Relaxed point defects in BaZnS2 (C2/c)

Each is one defect in a periodic cell, named by the atoms that it adds and removes. Nearby atoms may have rearranged, and its site needn't be the most stable one. Unless it was free, the lattice is the bulk crystal's, which may come from another functional.

S in place of one Ba atom (Ba11S25Zn12, charge -1, atomic moments summing to 0.7 μB), relaxed in r2SCAN+rVV10:
48
Lattice="0 -11.1392 0 1.0824 -5.5696 -10.0008 10.5421 -5.5696 0.6595" pbc="T T T"
S 2.18 -15.459 -9.417
S 5.846 -9.853 -9.036
S 9.168 -15.254 -8.881
S 1.002 -13.879 -8.859
Zn 3.963 -11.285 -8.565
Ba 4.16 -7.189 -8.504
Zn 7.558 -16.827 -8.333
Ba 7.373 -12.689 -8.322
Zn 10.904 -11.572 -8.134
S 2.331 -9.746 -8.011
S 5.631 -15.459 -7.868
S 9.218 -10.022 -7.571
S 1.2 -6.83 -6.85
S 4.649 -12.349 -6.568
S 8.089 -17.996 -6.414
Ba 2.672 -14.915 -6.241
Zn 2.839 -10.938 -6.083
Zn 6.328 -16.534 -5.887
Ba 9.974 -15.302 -5.851
Ba 6.34 -9.543 -5.856
Zn 9.918 -11.044 -5.618
S 1.067 -12.306 -5.489
S 4.531 -6.81 -5.361
S 8.116 -12.477 -5.183
S 3.529 -9.822 -4.11
S 7.033 -15.423 -3.935
S 10.547 -9.808 -3.757
Ba 1.706 -7.105 -3.665
Zn 1.759 -11.239 -3.593
Ba 5.243 -12.768 -3.45
Zn 5.219 -5.662 -3.441
Zn 8.739 -11.259 -3.279
Ba 8.716 -7.098 -3.265
S 3.391 -4.262 -2.954
S 6.948 -9.833 -2.786
S 10.435 -15.367 -2.533
S 2.381 -12.32 -1.57
S 5.945 -6.765 -1.5
Zn 0.454 -11.057 -1.359
S 9.436 -12.266 -1.342
Ba 4.227 -9.495 -1.068
Ba 0.521 -4.13 -1.071
Zn 4.134 -5.372 -1.011
Zn 7.642 -10.915 -0.797
Ba 7.828 -14.875 -0.599
S 2.4 -6.873 -0.512
S 5.831 -12.344 -0.327
S 9.284 -6.904 -0.141

S in place of one Ba atom (Ba11S25Zn12, charge -3, atomic moments summing to 0.6 μB), relaxed in r2SCAN+rVV10:
48
Lattice="0 -11.1392 0 1.0824 -5.5696 -10.0008 10.5421 -5.5696 0.6595" pbc="T T T"
S 2.329 -15.76 -9.44
S 5.867 -9.868 -9.092
S 9.105 -15.205 -8.952
Zn 3.979 -11.262 -8.546
Ba 4.159 -7.064 -8.537
Ba 7.391 -12.633 -8.377
Zn 7.58 -16.828 -8.34
S 11.139 -18.264 -8.141
Zn 11.032 -11.508 -8.127
S 2.484 -9.624 -7.898
S 5.682 -15.433 -7.823
S 9.192 -10.178 -7.483
S 1.162 -6.944 -6.804
Ba 2.196 -14.554 -6.709
S 4.585 -12.375 -6.549
S 8.118 -18.031 -6.447
Ba 9.982 -15.364 -5.959
Zn 2.845 -10.895 -6.017
Zn 6.332 -16.587 -5.894
Ba 6.351 -9.595 -5.915
Zn 9.892 -11.218 -5.595
S 0.988 -12.144 -5.406
S 4.622 -6.969 -5.412
S 8.041 -12.605 -5.165
S 3.57 -9.81 -4.06
S 7.043 -15.571 -3.909
S 10.498 -9.756 -3.863
Ba 1.772 -7.056 -3.732
Zn 1.801 -11.185 -3.522
Zn 5.222 -5.823 -3.461
Ba 5.249 -12.978 -3.438
Zn 8.664 -11.185 -3.401
Ba 8.681 -7.074 -3.169
S 3.414 -4.426 -2.987
S 6.891 -9.832 -2.843
S 10.495 -15.334 -2.42
S 2.441 -12.576 -1.741
S 9.494 -12.105 -1.508
S 5.819 -6.99 -1.519
Zn 0.563 -11.24 -1.329
Ba 4.091 -9.614 -0.996
Zn 4.14 -5.455 -1.012
Zn 7.635 -10.862 -0.87
Ba 0.48 -4.263 -0.844
S 2.353 -6.906 -0.434
S 5.914 -12.372 -0.332
Ba 8.362 -14.518 -0.179
S 9.303 -6.97 -0.108

S in place of one Zn atom (Ba12S25Zn11, charge +4), relaxed in r2SCAN+rVV10:
48
Lattice="0 -11.1392 0 1.0824 -5.5696 -10.0008 10.5421 -5.5696 0.6595" pbc="T T T"
S 2.792 -14.387 -9.532
S 9.226 -15.452 -8.79
S 6.018 -10.032 -8.833
S 10.978 -11.106 -8.71
Ba 4.331 -7.382 -8.597
Zn 7.508 -16.974 -8.351
Zn 4.046 -11.212 -8.411
Ba 7.219 -12.943 -8.169
Ba 10.969 -18.021 -8.027
S 2.248 -9.804 -7.967
S 5.618 -15.669 -7.894
S 9.638 -9.76 -7.844
S 1.286 -6.44 -7.725
S 8.056 -18.262 -6.467
S 4.58 -12.435 -6.505
Ba 2.933 -15.094 -6.138
Zn 2.764 -11.011 -6.008
Zn 6.253 -16.768 -5.938
Zn 9.978 -10.96 -5.774
Ba 6.117 -9.62 -5.662
Ba 9.762 -15.196 -5.62
S 0.993 -12.443 -5.546
S 4.322 -6.858 -5.375
S 8.297 -12.408 -5.284
S 6.891 -15.5 -4.093
S 3.414 -9.996 -4.001
S 10.751 -10.066 -3.837
Zn 1.578 -11.409 -3.559
Ba 1.732 -7.246 -3.51
Ba 5.048 -12.862 -3.392
Zn 5.12 -5.792 -3.445
Ba 8.727 -7.238 -3.342
Zn 8.89 -11.403 -3.247
S 7.142 -9.948 -2.737
S 3.333 -4.429 -2.585
S 10.343 -15.503 -2.444
S 5.972 -6.887 -1.539
S 2.086 -12.241 -1.421
S 9.526 -12.397 -1.215
Ba 0.434 -3.882 -1.181
Zn 0.905 -10.272 -1.148
Ba 4.466 -9.619 -1.074
Ba 7.575 -15.042 -0.982
Zn 7.693 -11.073 -0.771
Zn 4.429 -5.366 -0.833
S 5.856 -12.473 -0.373
S 2.304 -6.976 -0.336
S 8.82 -6.782 0.152

S in place of one Zn atom (Ba12S25Zn11, charge +2), loosely relaxed in r2SCAN+rVV10:
48
Lattice="0 -11.1392 0 1.0824 -5.5696 -10.0008 10.5421 -5.5696 0.6595" pbc="T T T"
S 2.032 -15.536 -9.239
S 5.934 -9.961 -8.982
S 9.291 -15.393 -8.799
Ba 4.185 -7.232 -8.587
Zn 4.046 -11.288 -8.513
Zn 7.509 -16.867 -8.382
Ba 7.378 -12.812 -8.322
Ba 11.061 -18.111 -8.121
S 11.024 -11.271 -8.082
S 2.27 -9.808 -8.086
S 5.626 -15.533 -7.912
S 9.5 -9.899 -7.63
S 1.348 -6.607 -6.678
S 8.114 -18.195 -6.558
S 4.66 -12.401 -6.542
Zn 2.841 -10.973 -6.124
Zn 6.348 -16.677 -5.972
Ba 2.937 -15.077 -5.964
Ba 6.232 -9.61 -5.79
Ba 9.966 -15.011 -5.684
S 1.034 -12.381 -5.661
Zn 9.968 -10.952 -5.479
S 4.536 -6.86 -5.358
S 8.176 -12.349 -5.221
S 3.48 -9.87 -4.159
S 7.021 -15.449 -4.111
Zn 1.695 -11.292 -3.714
S 10.58 -9.797 -3.624
Ba 1.762 -7.133 -3.476
Ba 5.243 -12.749 -3.444
Ba 8.692 -7.138 -3.398
Zn 5.229 -5.709 -3.449
Zn 8.787 -11.298 -3.178
S 3.446 -4.311 -2.79
S 6.995 -9.887 -2.74
S 10.451 -15.372 -2.589
S 2.325 -12.351 -1.686
S 5.914 -6.86 -1.544
Zn 0.494 -11.005 -1.4
S 9.446 -12.377 -1.229
Ba 0.499 -3.855 -1.198
Ba 4.253 -9.622 -1.106
Ba 7.567 -15.101 -0.931
Zn 4.116 -5.525 -0.923
Zn 7.635 -10.98 -0.767
S 5.829 -12.421 -0.35
S 2.368 -7.059 -0.326
S 9.131 -6.675 -0.262

S in place of one Zn atom (Ba12S25Zn11, charge +3, atomic moments summing to 0.7 μB), relaxed in r2SCAN+rVV10:
48
Lattice="0 -11.1392 0 1.0824 -5.5696 -10.0008 10.5421 -5.5696 0.6595" pbc="T T T"
S 2.696 -14.446 -9.511
S 9.203 -15.44 -8.783
S 11.008 -11.337 -8.807
S 5.946 -9.969 -8.846
Zn 4.043 -11.289 -8.492
Ba 4.122 -7.327 -8.487
Zn 7.45 -16.964 -8.376
Ba 7.247 -12.894 -8.192
S 2.223 -9.911 -8.117
Ba 10.883 -18.084 -8.028
S 5.596 -15.633 -7.882
S 9.743 -9.999 -7.856
S 1.333 -6.798 -6.81
S 4.559 -12.465 -6.556
S 8.065 -18.27 -6.539
Ba 2.844 -15.141 -6.064
Zn 2.782 -11 -6.084
Zn 6.347 -16.703 -5.937
Ba 9.955 -14.965 -5.651
Zn 10.064 -11.069 -5.702
Ba 6.185 -9.626 -5.692
S 0.991 -12.386 -5.585
S 4.521 -6.871 -5.293
S 8.15 -12.312 -5.243
S 7.002 -15.462 -4.075
S 3.44 -9.984 -4.082
S 10.608 -9.877 -3.767
Zn 1.62 -11.387 -3.582
Ba 1.769 -7.21 -3.632
Ba 5.19 -12.808 -3.468
Ba 8.725 -7.157 -3.419
Zn 5.214 -5.723 -3.426
Zn 8.837 -11.299 -3.238
S 7.069 -9.875 -2.691
S 3.367 -4.362 -2.662
S 10.381 -15.467 -2.471
S 2.118 -12.244 -1.456
S 5.917 -6.842 -1.494
Ba 0.421 -3.894 -1.255
S 9.493 -12.371 -1.244
Zn 0.839 -10.328 -1.144
Ba 4.382 -9.636 -1.089
Ba 7.645 -15.044 -0.922
Zn 4.421 -5.25 -0.868
Zn 7.638 -11.064 -0.771
S 5.807 -12.484 -0.377
S 2.321 -7.101 -0.365
S 8.79 -6.869 -0.047

S in place of one Zn atom (Ba12S25Zn11, charge +1, atomic moments summing to 0.7 μB), relaxed in r2SCAN+rVV10:
48
Lattice="0 -11.1392 0 1.0824 -5.5696 -10.0008 10.5421 -5.5696 0.6595" pbc="T T T"
S 1.642 -15.454 -9.121
S 5.897 -9.975 -9.025
S 9.297 -15.426 -8.85
Zn 4.108 -11.4 -8.501
Ba 4.082 -7.274 -8.498
Zn 7.504 -16.862 -8.405
Ba 7.488 -12.814 -8.433
Ba 11.134 -18.007 -8.176
S 2.326 -9.929 -8.122
S 5.611 -15.512 -7.964
S 10.38 -10.622 -7.771
S 9.01 -9.162 -7.81
S 8.168 -17.937 -6.456
S 4.728 -12.469 -6.523
S 1.541 -7.066 -6.541
Zn 2.899 -11.045 -6.111
Zn 6.343 -16.495 -5.966
Ba 2.879 -15.188 -6.021
Ba 6.314 -9.615 -5.839
Ba 10.027 -15.043 -5.657
S 1.098 -12.42 -5.606
Zn 10.317 -11.374 -5.476
S 8.233 -12.31 -5.377
S 4.703 -6.85 -5.332
S 3.539 -9.916 -4.168
S 7.017 -15.325 -4.075
S 10.572 -9.832 -3.784
Zn 1.708 -11.288 -3.639
Ba 1.841 -7.226 -3.484
Ba 5.165 -12.753 -3.415
Zn 5.263 -5.64 -3.446
Zn 8.798 -11.293 -3.297
Ba 8.694 -7.163 -3.342
S 6.995 -9.935 -2.77
S 3.404 -4.322 -2.82
S 10.479 -15.434 -2.513
S 2.358 -12.259 -1.564
S 5.902 -6.848 -1.58
S 9.487 -12.372 -1.33
Ba 0.514 -3.814 -1.285
Zn 0.38 -11.104 -1.214
Ba 4.309 -9.626 -1.125
Ba 7.65 -15.142 -0.977
Zn 4.083 -5.546 -0.946
Zn 7.665 -11.043 -0.809
S 5.86 -12.474 -0.329
S 2.412 -7.142 -0.321
S 9.15 -6.889 -0.265

Ba in place of one S atom (Ba13S23Zn12, charge +2), relaxed in r2SCAN+rVV10:
48
Lattice="0 -11.1392 0 1.0824 -5.5696 -10.0008 10.5421 -5.5696 0.6595" pbc="T T T"
S 8.982 -15.361 -8.882
S 5.895 -9.967 -8.9
Ba 4.042 -7.314 -8.731
Zn 11.145 -11.433 -8.465
Zn 3.974 -11.232 -8.521
Zn 7.267 -16.879 -8.397
Ba 2.5 -14.513 -8.442
Ba 7.397 -12.765 -8.302
Ba 10.497 -17.813 -8.135
S 2.127 -9.861 -8.113
S 5.353 -15.588 -7.958
S 9.717 -9.652 -7.794
S 1.506 -6.391 -7.028
S 4.553 -12.522 -6.621
S 7.959 -17.957 -6.428
Zn 2.759 -11.051 -6.174
Zn 6.175 -16.565 -5.907
S 0.985 -12.508 -5.802
Zn 10.094 -10.794 -5.818
Ba 6.278 -9.522 -5.835
Ba 9.782 -15.02 -5.623
S 8.303 -12.264 -5.351
Ba 2.962 -15.129 -5.259
S 4.498 -6.86 -5.219
S 3.451 -9.942 -4.263
S 6.932 -15.371 -4.048
Zn 1.648 -11.405 -3.768
S 10.599 -9.912 -3.684
Ba 1.662 -7.32 -3.625
Ba 5.326 -12.713 -3.444
Zn 8.829 -11.353 -3.282
Ba 8.796 -7.212 -3.273
Zn 5.287 -5.801 -3.313
S 7 -9.963 -2.821
S 10.433 -15.564 -2.597
S 3.563 -4.37 -2.51
S 2.421 -12.518 -1.919
S 6.026 -6.943 -1.448
S 9.421 -12.417 -1.277
Ba 0.561 -3.97 -1.278
Ba 4.309 -9.653 -1.247
Zn 0.801 -10.951 -1.118
Ba 7.747 -15.238 -0.825
Zn 7.581 -11.039 -0.845
Zn 4.264 -5.64 -0.783
S 2.34 -7.013 -0.449
S 5.83 -12.514 -0.338
S 9.255 -7.046 -0.199

Ba in place of one S atom (Ba13S23Zn12, charge -2), loosely relaxed in r2SCAN+rVV10:
48
Lattice="0 -11.1392 0 1.0824 -5.5696 -10.0008 10.5421 -5.5696 0.6595" pbc="T T T"
S 8.838 -15.418 -8.862
S 5.843 -9.722 -8.907
Zn 11.396 -11.217 -8.812
Ba 2.607 -14.276 -8.57
Zn 4.009 -11.112 -8.511
Ba 3.691 -7.26 -8.478
Zn 7.174 -17.013 -8.399
Ba 7.737 -12.437 -8.407
Ba 10.51 -17.956 -8.13
S 2.027 -9.938 -8.083
S 5.265 -15.711 -7.844
S 9.598 -9.858 -7.707
S 4.684 -12.484 -6.729
S 7.921 -18.075 -6.462
S 1.227 -6.956 -6.437
Zn 2.781 -11.157 -6.154
Zn 6.186 -16.639 -5.866
Ba 9.781 -14.932 -5.769
Zn 10.062 -11.015 -5.788
Ba 6.263 -9.612 -5.847
S 1.125 -12.68 -5.739
Ba 2.759 -4.384 -5.537
S 8.095 -12.34 -5.267
S 4.543 -7.018 -5.147
S 3.515 -10.13 -4.206
S 6.997 -15.433 -4.044
S 10.459 -9.794 -3.756
Zn 1.612 -11.538 -3.652
Ba 5.197 -12.791 -3.476
Zn 5.245 -5.708 -3.358
Zn 8.808 -11.307 -3.317
Ba 1.696 -7.714 -3.331
Ba 8.707 -7.174 -3.325
S 10.355 -15.677 -2.899
S 6.976 -9.902 -2.844
S 3.53 -4.239 -2.747
S 2.42 -12.498 -1.744
S 5.945 -6.732 -1.42
S 9.473 -12.327 -1.309
Ba 0.61 -3.917 -1.344
Zn 1.405 -10.336 -1.049
Ba 4.53 -9.564 -1.047
Ba 8.023 -15.143 -0.887
Zn 7.601 -11.023 -0.881
Zn 4.23 -5.285 -0.839
S 2.332 -6.649 -0.483
S 5.894 -12.541 -0.413
S 9.146 -7.057 -0.24

Ba in place of one S atom (Ba13S23Zn12, charge +3, atomic moments summing to 0.5 μB), loosely relaxed in r2SCAN+rVV10:
48
Lattice="0 -11.1392 0 1.0824 -5.5696 -10.0008 10.5421 -5.5696 0.6595" pbc="T T T"
S 9.002 -15.337 -8.884
S 5.922 -10.019 -8.874
Ba 4.158 -7.405 -8.647
Ba 2.496 -14.6 -8.549
Zn 3.961 -11.249 -8.531
Zn 7.29 -16.865 -8.414
Ba 7.258 -12.843 -8.266
Zn 10.962 -11.561 -8.349
Ba 10.542 -17.794 -8.114
S 2.137 -9.858 -8.114
S 5.339 -15.619 -7.984
S 9.761 -9.638 -7.807
S 1.538 -6.391 -7.063
S 4.488 -12.567 -6.639
S 7.957 -17.971 -6.46
Zn 2.745 -11.046 -6.173
Zn 6.178 -16.579 -5.92
Zn 10.113 -10.761 -5.795
Ba 6.3 -9.533 -5.82
S 0.981 -12.494 -5.74
Ba 9.773 -15.032 -5.62
S 8.326 -12.24 -5.373
Ba 2.982 -15.125 -5.283
S 4.5 -6.851 -5.188
S 3.465 -9.95 -4.263
S 6.938 -15.349 -4.089
Zn 1.68 -11.388 -3.739
S 10.625 -9.918 -3.675
Ba 1.668 -7.326 -3.637
Ba 5.339 -12.692 -3.467
Zn 8.852 -11.369 -3.276
Ba 8.757 -7.201 -3.33
Zn 5.292 -5.745 -3.312
S 7.04 -9.954 -2.82
S 10.416 -15.545 -2.573
S 3.594 -4.259 -2.497
S 2.414 -12.36 -1.731
S 6.053 -6.893 -1.451
S 9.445 -12.417 -1.265
Zn 0.534 -11.1 -1.258
Ba 4.383 -9.617 -1.286
Ba 0.615 -3.986 -1.278
Ba 7.656 -15.189 -0.824
Zn 7.617 -11.036 -0.842
Zn 4.264 -5.612 -0.805
S 2.367 -7.02 -0.478
S 5.84 -12.493 -0.356
S 9.268 -7.028 -0.201

Ba in place of one S atom (Ba13S23Zn12, charge +1, atomic moments summing to 0.4 μB), loosely relaxed in r2SCAN+rVV10:
48
Lattice="0 -11.1392 0 1.0824 -5.5696 -10.0008 10.5421 -5.5696 0.6595" pbc="T T T"
S 8.941 -15.385 -8.861
S 5.952 -9.905 -8.873
Ba 2.525 -14.427 -8.562
Ba 3.986 -7.309 -8.617
Zn 11.343 -11.518 -8.472
Zn 4.038 -11.193 -8.507
Zn 7.232 -16.922 -8.406
Ba 7.446 -12.719 -8.355
Ba 10.484 -17.817 -8.087
S 2.137 -9.893 -8.11
S 5.335 -15.609 -7.941
S 9.883 -9.688 -7.809
S 1.335 -6.654 -6.845
S 4.564 -12.545 -6.643
S 7.898 -18.069 -6.475
Zn 2.752 -11.111 -6.17
Zn 6.189 -16.609 -5.903
S 1.004 -12.567 -5.797
Zn 10.058 -10.827 -5.814
Ba 6.208 -9.57 -5.799
Ba 9.872 -14.852 -5.689
Ba 2.878 -15.283 -5.353
S 8.186 -12.209 -5.357
S 4.48 -6.891 -5.199
S 3.44 -10.003 -4.251
S 6.962 -15.375 -4.102
Zn 1.61 -11.444 -3.737
S 10.557 -9.906 -3.674
Ba 5.281 -12.744 -3.463
Ba 1.644 -7.461 -3.479
Zn 8.806 -11.345 -3.278
Ba 8.761 -7.18 -3.315
Zn 5.271 -5.73 -3.347
S 6.986 -9.944 -2.796
S 10.354 -15.613 -2.746
S 3.566 -4.282 -2.587
S 2.427 -12.495 -1.867
S 6.004 -6.867 -1.485
S 9.419 -12.402 -1.262
Ba 0.55 -3.905 -1.274
Ba 4.328 -9.635 -1.224
Zn 1.023 -10.755 -1.071
Ba 7.841 -15.24 -0.824
Zn 7.556 -11.054 -0.839
Zn 4.302 -5.471 -0.807
S 5.808 -12.527 -0.363
S 2.423 -6.86 -0.449
S 9.183 -7.019 -0.175

Ba in place of one S atom (Ba13S23Zn12, charge -3, atomic moments summing to 0.4 μB), loosely relaxed in r2SCAN+rVV10:
48
Lattice="0 -11.1392 0 1.0824 -5.5696 -10.0008 10.5421 -5.5696 0.6595" pbc="T T T"
S 5.51 -9.422 -8.989
S 9.201 -15.583 -8.928
Zn 11.208 -21.666 -8.782
Ba 3.058 -14.212 -8.522
Zn 3.88 -10.918 -8.477
Ba 3.232 -7.222 -8.465
Zn 7.447 -17.058 -8.412
Ba 7.785 -12.8 -8.358
Ba 10.606 -18.298 -8.056
S 5.659 -15.629 -7.873
S 1.847 -9.965 -7.95
S 8.858 -9.959 -7.841
S 4.733 -12.306 -6.767
S 8.105 -18.005 -6.343
Zn 10.667 -10.365 -6.343
S 0.991 -6.93 -6.293
Zn 2.778 -11.07 -6.078
Zn 6.278 -16.683 -5.878
Ba 6.433 -9.665 -5.936
Ba 9.739 -15.006 -5.627
Ba 2.794 -4.369 -5.593
S 1.223 -12.632 -5.534
S 4.592 -7.027 -5.307
S 7.846 -12.531 -5.233
S 3.617 -10.083 -4.169
S 6.937 -15.6 -3.927
S 10.409 -9.753 -3.849
Zn 8.923 -11.435 -3.586
Ba 5.225 -12.884 -3.55
Zn 1.746 -11.471 -3.462
Ba 1.892 -7.532 -3.411
Zn 5.193 -5.9 -3.345
Ba 8.757 -7.202 -3.134
S 7.044 -9.911 -2.845
S 3.482 -4.411 -2.794
S 10.438 -15.643 -2.715
S 2.558 -12.539 -1.631
S 9.558 -12.427 -1.475
Ba 0.544 -3.949 -1.378
S 5.771 -6.858 -1.303
Zn 1.137 -9.837 -1.204
Ba 4.493 -9.916 -1.144
Zn 7.756 -11.096 -0.99
Ba 7.862 -15.168 -0.911
Zn 4.144 -5.274 -0.763
S 6.048 -12.581 -0.429
S 2.121 -6.474 -0.431
S 9.41 -6.941 0.03

Zn in place of one S atom (Ba12S23Zn13, charge +2), loosely relaxed in r2SCAN+rVV10:
48
Lattice="0 -11.1392 0 1.0824 -5.5696 -10.0008 10.5421 -5.5696 0.6595" pbc="T T T"
Zn 2.333 -14.817 -9.843
S 5.782 -9.992 -8.984
S 9.175 -15.389 -8.837
Zn 3.973 -11.41 -8.49
Ba 4.082 -7.292 -8.541
Zn 7.379 -16.819 -8.361
Ba 7.452 -12.722 -8.287
Zn 11.142 -11.032 -8.284
S 2.188 -9.94 -8.112
Ba 10.739 -18.043 -7.971
S 5.468 -15.496 -7.966
S 9.304 -9.751 -7.672
S 1.325 -6.579 -7.048
S 4.675 -12.424 -6.517
S 8.044 -17.888 -6.381
Zn 2.85 -10.999 -6.108
Zn 6.237 -16.473 -5.937
Ba 2.872 -15.084 -5.919
Ba 6.382 -9.54 -5.851
Ba 9.912 -15.03 -5.668
Zn 9.978 -10.895 -5.743
S 1.046 -12.396 -5.588
S 4.547 -6.832 -5.345
S 8.23 -12.375 -5.215
S 3.527 -9.862 -4.179
S 6.959 -15.385 -3.987
Zn 1.757 -11.284 -3.66
S 10.595 -9.868 -3.724
Ba 1.748 -7.168 -3.671
Ba 5.284 -12.754 -3.443
Zn 5.234 -5.732 -3.42
Ba 8.746 -7.153 -3.281
Zn 8.885 -11.36 -3.22
S 7.081 -9.94 -2.765
S 3.345 -4.423 -2.753
S 10.467 -15.446 -2.51
S 2.418 -12.34 -1.643
S 5.941 -6.851 -1.489
Zn 0.509 -11.127 -1.306
S 9.515 -12.397 -1.2
Ba 4.456 -9.65 -1.167
Ba 0.502 -3.929 -1.204
Zn 4.178 -5.492 -0.921
Ba 7.644 -15.138 -0.825
Zn 7.661 -11.069 -0.781
S 5.867 -12.498 -0.29
S 2.284 -7.271 -0.307
S 9.273 -6.844 -0.048

Zn in place of one S atom (Ba12S23Zn13, charge +4), loosely relaxed in r2SCAN+rVV10:
48
Lattice="0 -11.1392 0 1.0824 -5.5696 -10.0008 10.5421 -5.5696 0.6595" pbc="T T T"
S 1.008 -15.204 -9.157
S 5.878 -10.093 -8.952
S 9.178 -15.413 -8.678
Zn 3.945 -11.382 -8.484
Ba 4.274 -7.386 -8.489
Zn 7.424 -16.926 -8.322
Ba 7.162 -12.983 -8.327
Zn 10.943 -11.893 -8.16
S 2.235 -9.889 -8.045
S 5.516 -15.609 -7.909
Ba 10.812 -17.908 -7.748
S 1.294 -6.869 -6.894
S 8.008 -18.228 -6.462
S 4.543 -12.447 -6.502
Ba 2.841 -15.057 -6.181
Zn 2.779 -10.964 -6.016
Zn 6.345 -16.592 -5.912
Ba 6.146 -9.607 -5.735
Ba 9.849 -14.966 -5.513
Zn 10.127 -11.148 -5.519
S 0.94 -12.255 -5.367
S 8.154 -12.203 -5.395
S 4.536 -6.783 -5.348
S 3.496 -9.868 -4.087
S 7.089 -15.423 -4.01
S 10.614 -9.857 -3.759
Ba 1.987 -7.027 -3.704
Zn 1.754 -11.243 -3.457
Ba 5.239 -12.81 -3.428
Zn 5.241 -5.642 -3.438
Ba 8.599 -7.227 -3.311
Zn 8.796 -11.267 -3.243
S 3.418 -4.253 -2.814
S 7.018 -9.956 -2.674
S 10.565 -15.231 -2.275
S 5.865 -6.861 -1.556
S 2.267 -12.259 -1.407
S 9.467 -12.274 -1.174
Ba 0.563 -3.931 -1.2
Zn 0.321 -11.145 -1.13
Ba 4.264 -9.65 -1.084
Zn 0.427 -8.332 -1.05
Zn 4.123 -5.464 -0.974
Ba 7.539 -15.154 -0.744
Zn 7.581 -10.969 -0.66
S 2.32 -7.118 -0.423
S 5.842 -12.495 -0.306
S 9.031 -6.941 -0.105

Zn in place of one S atom (Ba12S23Zn13, charge -2), relaxed in r2SCAN+rVV10:
48
Lattice="0 -11.1392 0 1.0824 -5.5696 -10.0008 10.5421 -5.5696 0.6595" pbc="T T T"
Zn 2.222 -15.07 -9.159
S 5.916 -9.874 -9
S 9.259 -15.386 -8.883
Zn 0.992 -6.045 -8.868
Zn 4.066 -11.292 -8.512
Ba 4.049 -7.188 -8.495
Zn 7.484 -16.845 -8.384
Ba 7.656 -12.62 -8.437
Ba 11.01 -18.135 -8.076
S 2.244 -9.858 -8.07
S 5.692 -15.438 -7.871
S 9.637 -9.967 -7.715
S 4.697 -12.389 -6.566
S 8.128 -18.019 -6.472
S 1.138 -6.99 -6.509
Zn 2.844 -11.017 -6.102
Ba 2.797 -15.2 -6.008
Zn 6.341 -16.569 -5.919
Ba 6.36 -9.596 -5.892
Ba 9.811 -15.052 -5.749
Zn 9.976 -11.033 -5.712
S 1.097 -12.455 -5.611
S 4.607 -6.879 -5.354
S 8.048 -12.339 -5.24
S 3.489 -9.875 -4.156
S 6.947 -15.397 -3.994
S 10.48 -9.822 -3.714
Zn 1.642 -11.282 -3.646
Ba 1.628 -7.328 -3.492
Ba 5.155 -12.726 -3.434
Zn 5.174 -5.695 -3.437
Zn 8.73 -11.266 -3.274
Ba 8.719 -7.12 -3.312
S 3.401 -4.279 -2.875
S 10.3 -15.509 -2.823
S 6.885 -9.884 -2.77
S 2.413 -12.322 -1.714
S 5.857 -6.823 -1.525
S 9.403 -12.341 -1.288
Zn 0.587 -10.737 -1.168
Ba 0.571 -3.822 -1.243
Ba 4.076 -9.542 -1.021
Zn 4.105 -5.38 -0.953
Ba 7.831 -15.128 -0.797
Zn 7.576 -10.962 -0.826
S 2.337 -6.825 -0.432
S 5.83 -12.438 -0.321
S 9.239 -6.868 -0.31

Zn in place of one S atom (Ba12S23Zn13, charge -4), relaxed in r2SCAN+rVV10:
48
Lattice="0 -11.1392 0 1.0824 -5.5696 -10.0008 10.5421 -5.5696 0.6595" pbc="T T T"
Zn 2.687 -14.908 -9.261
S 5.605 -9.786 -9.155
S 9.284 -15.433 -8.881
Zn 3.994 -11.344 -8.541
Ba 3.693 -7.022 -8.512
Ba 7.626 -12.77 -8.433
Zn 7.537 -16.907 -8.333
S 2.176 -9.933 -8.076
Zn 11.086 -21.118 -8.048
Ba 10.93 -18.027 -7.99
S 5.79 -15.471 -7.808
S 8.74 -10.024 -7.781
S 4.676 -12.403 -6.58
S 1.238 -7.118 -6.474
S 8.197 -18.019 -6.373
Zn 2.836 -11.006 -6.069
Ba 2.711 -15.173 -6.04
Zn 10.185 -11 -5.972
Zn 6.418 -16.569 -5.886
Ba 6.339 -9.624 -5.95
Ba 9.878 -15.067 -5.648
S 1.087 -12.409 -5.524
S 4.674 -6.92 -5.407
S 8.13 -12.42 -5.256
S 3.54 -9.936 -4.118
S 7.033 -15.486 -3.914
S 10.465 -9.822 -3.799
Ba 5.234 -12.842 -3.468
Zn 1.678 -11.304 -3.497
Ba 1.786 -7.315 -3.546
Zn 5.248 -5.794 -3.456
Zn 8.805 -11.322 -3.355
Ba 8.766 -7.156 -3.226
S 3.438 -4.421 -2.973
S 6.947 -9.944 -2.811
S 10.417 -15.486 -2.602
S 2.5 -12.515 -1.74
S 5.826 -6.901 -1.498
S 9.481 -12.342 -1.317
Ba 0.624 -3.948 -1.303
Ba 4.203 -9.744 -1.029
Zn 4.02 -5.484 -0.997
Zn 7.652 -10.99 -0.854
Zn 0.463 -10.865 -0.865
Ba 7.81 -15.124 -0.764
S 2.275 -7.055 -0.39
S 5.906 -12.467 -0.304
S 9.353 -7.006 -0.243
